Relaxed surfaces of TaOI2 (C2/m)

Miller indices refer to the conventional cell with roughly a = 14.9 Å, b = 3.8 Å, c = 7.5 Å, beta = 105.3°. A slab's termination, or an adsorbate's site, needn't be the most stable one. Unless it was free, the lattice is the bulk crystal's, which may come from another functional.

A (100) slab (8 I, 4 O and 4 Ta atoms), relaxed in r2SCAN+rVV10:
16
Lattice="3.8421 0 0 0 7.3895 0 0 0 26.676" pbc="T T F"
I 0 7.105 7.256
I 0 3.418 7.69
Ta 0 1.241 9.575
O 1.921 1.3 9.575
O 1.921 5.528 9.59
Ta 0 5.59 9.581
I 0 3.409 11.475
I 0 7.121 11.893
I 1.921 5.087 14.783
I 1.921 1.409 15.201
O 0 3.518 17.101
Ta 1.921 3.577 17.101
Ta 1.921 6.618 17.095
O 0 6.679 17.086
I 1.921 1.4 18.986
I 1.921 5.103 19.42

A (100) slab (12 I, 6 O and 6 Ta atoms), relaxed in r2SCAN+rVV10 with the first 8 atoms held:
24
Lattice="3.8421 0 0 0 7.3895 0 0 0 33.883" pbc="T T F"
I 1.921 5.085 14.657
I 1.921 1.425 15.073
Ta 1.921 6.632 16.93
O 0 6.691 16.925
O 0 3.524 16.958
Ta 1.921 3.584 16.953
I 1.921 1.401 18.81
I 1.921 5.131 19.226
I 0 7.115 7.145
I 0 3.425 7.578
Ta 0 1.249 9.463
O 1.921 1.309 9.465
O 1.921 5.537 9.476
Ta 0 5.598 9.468
I 0 3.417 11.362
I 0 7.127 11.782
I 0 3.088 22.101
I 0 6.798 22.521
O 1.921 1.517 24.418
Ta 0 1.576 24.42
Ta 0 4.617 24.415
O 1.921 4.679 24.407
I 0 6.79 26.305
I 0 3.1 26.738
